Relaxed structures: Mg3HgS4

Hydrostatic pressure was applied to Mg3HgS4. The atoms and the lattice relaxed at each pressure.

Mg3HgS4 (P-43m), relaxed in GAM (VASP):
{"group": "P-43m", "cell": {"a": 5.773}, "sites": [["Hg", "1a", 0, 0, 0], ["Mg", "3c", 0, 0.5, 0.5], ["S", "4e", 0.2614, 0.2614, 0.2614]]}

Mg3HgS4 (P-43m), relaxed in r2SCAN+D4 (VASP):
{"group": "P-43m", "cell": {"a": 5.699}, "sites": [["Hg", "1a", 0, 0, 0], ["Mg", "3c", 0, 0.5, 0.5], ["S", "4e", 0.2594, 0.2594, 0.2594]]}

Mg3HgS4 (P-43m), relaxed in PBEsol+D3(BJ) (SIESTA):
{"group": "P-43m", "cell": {"a": 5.683}, "sites": [["Hg", "1a", 0, 0, 0], ["Mg", "3c", 0, 0.5, 0.5], ["S", "4e", 0.2579, 0.2579, 0.2579]]}

Mg3HgS4 (P-43m), at 1 GPa, relaxed in r2SCAN (VASP):
{"group": "P-43m", "cell": {"a": 5.689}, "sites": [["Hg", "1a", 0, 0, 0], ["Mg", "3c", 0, 0.5, 0.5], ["S", "4e", 0.2594, 0.2594, 0.2594]]}

Mg3HgS4 (P-43m), at 1 GPa, relaxed in PBEsol (VASP):
{"group": "P-43m", "cell": {"a": 5.672}, "sites": [["Hg", "1a", 0, 0, 0], ["Mg", "3c", 0, 0.5, 0.5], ["S", "4e", 0.2581, 0.2581, 0.2581]]}

Mg3HgS4 (P-43m), at 1 GPa, relaxed in GAM (VASP):
{"group": "P-43m", "cell": {"a": 5.738}, "sites": [["Hg", "1a", 0, 0, 0], ["Mg", "3c", 0, 0.5, 0.5], ["S", "4e", 0.2614, 0.2614, 0.2614]]}

Mg3HgS4 (P-43m), at 1 GPa, relaxed in r2SCAN+D4 (VASP):
{"group": "P-43m", "cell": {"a": 5.67}, "sites": [["Hg", "1a", 0, 0, 0], ["Mg", "3c", 0, 0.5, 0.5], ["S", "4e", 0.2595, 0.2595, 0.2595]]}

Mg3HgS4 (P-43m), at 1 GPa, relaxed in PBEsol+D3(BJ) (SIESTA):
{"group": "P-43m", "cell": {"a": 5.653}, "sites": [["Hg", "1a", 0, 0, 0], ["Mg", "3c", 0, 0.5, 0.5], ["S", "4e", 0.2581, 0.2581, 0.2581]]}

Mg3HgS4 (P-43m), at 2 GPa, relaxed in r2SCAN (VASP):
{"group": "P-43m", "cell": {"a": 5.66}, "sites": [["Hg", "1a", 0, 0, 0], ["Mg", "3c", 0, 0.5, 0.5], ["S", "4e", 0.2595, 0.2595, 0.2595]]}

Mg3HgS4 (P-43m), at 2 GPa, relaxed in PBEsol (VASP):
{"group": "P-43m", "cell": {"a": 5.643}, "sites": [["Hg", "1a", 0, 0, 0], ["Mg", "3c", 0, 0.5, 0.5], ["S", "4e", 0.2583, 0.2583, 0.2583]]}

Mg3HgS4 (P-43m), at 2 GPa, relaxed in GAM (VASP):
{"group": "P-43m", "cell": {"a": 5.705}, "sites": [["Hg", "1a", 0, 0, 0], ["Mg", "3c", 0, 0.5, 0.5], ["S", "4e", 0.2614, 0.2614, 0.2614]]}

Mg3HgS4 (P-43m), at 2 GPa, relaxed in r2SCAN+D4 (VASP):
{"group": "P-43m", "cell": {"a": 5.642}, "sites": [["Hg", "1a", 0, 0, 0], ["Mg", "3c", 0, 0.5, 0.5], ["S", "4e", 0.2596, 0.2596, 0.2596]]}

Mg3HgS4 (P-43m), at 2 GPa, relaxed in PBEsol+D3(BJ) (SIESTA):
{"group": "P-43m", "cell": {"a": 5.625}, "sites": [["Hg", "1a", 0, 0, 0], ["Mg", "3c", 0, 0.5, 0.5], ["S", "4e", 0.2584, 0.2584, 0.2584]]}

Mg3HgS4 (P-43m), at 3 GPa, relaxed in r2SCAN (VASP):
{"group": "P-43m", "cell": {"a": 5.633}, "sites": [["Hg", "1a", 0, 0, 0], ["Mg", "3c", 0, 0.5, 0.5], ["S", "4e", 0.2596, 0.2596, 0.2596]]}

Mg3HgS4 (P-43m), at 3 GPa, relaxed in PBEsol (VASP):
{"group": "P-43m", "cell": {"a": 5.616}, "sites": [["Hg", "1a", 0, 0, 0], ["Mg", "3c", 0, 0.5, 0.5], ["S", "4e", 0.2584, 0.2584, 0.2584]]}

Mg3HgS4 (P-43m), at 3 GPa, relaxed in GAM (VASP):
{"group": "P-43m", "cell": {"a": 5.675}, "sites": [["Hg", "1a", 0, 0, 0], ["Mg", "3c", 0, 0.5, 0.5], ["S", "4e", 0.2615, 0.2615, 0.2615]]}

Mg3HgS4 (P-43m), at 3 GPa, relaxed in r2SCAN+D4 (VASP):
{"group": "P-43m", "cell": {"a": 5.616}, "sites": [["Hg", "1a", 0, 0, 0], ["Mg", "3c", 0, 0.5, 0.5], ["S", "4e", 0.2597, 0.2597, 0.2597]]}

Mg3HgS4 (P-43m), at 3 GPa, relaxed in PBEsol+D3(BJ) (SIESTA):
{"group": "P-43m", "cell": {"a": 5.6}, "sites": [["Hg", "1a", 0, 0, 0], ["Mg", "3c", 0, 0.5, 0.5], ["S", "4e", 0.2585, 0.2585, 0.2585]]}

Mg3HgS4 (P-43m), at 4 GPa, relaxed in r2SCAN (VASP):
{"group": "P-43m", "cell": {"a": 5.608}, "sites": [["Hg", "1a", 0, 0, 0], ["Mg", "3c", 0, 0.5, 0.5], ["S", "4e", 0.2597, 0.2597, 0.2597]]}

Mg3HgS4 (P-43m), at 4 GPa, relaxed in PBEsol (VASP):
{"group": "P-43m", "cell": {"a": 5.59}, "sites": [["Hg", "1a", 0, 0, 0], ["Mg", "3c", 0, 0.5, 0.5], ["S", "4e", 0.2586, 0.2586, 0.2586]]}

Mg3HgS4 (P-43m), at 4 GPa, relaxed in GAM (VASP):
{"group": "P-43m", "cell": {"a": 5.646}, "sites": [["Hg", "1a", 0, 0, 0], ["Mg", "3c", 0, 0.5, 0.5], ["S", "4e", 0.2615, 0.2615, 0.2615]]}

Mg3HgS4 (P-43m), at 4 GPa, relaxed in r2SCAN+D4 (VASP):
{"group": "P-43m", "cell": {"a": 5.591}, "sites": [["Hg", "1a", 0, 0, 0], ["Mg", "3c", 0, 0.5, 0.5], ["S", "4e", 0.2598, 0.2598, 0.2598]]}

Mg3HgS4 (P-43m), at 4 GPa, relaxed in PBEsol+D3(BJ) (SIESTA):
{"group": "P-43m", "cell": {"a": 5.575}, "sites": [["Hg", "1a", 0, 0, 0], ["Mg", "3c", 0, 0.5, 0.5], ["S", "4e", 0.2587, 0.2587, 0.2587]]}
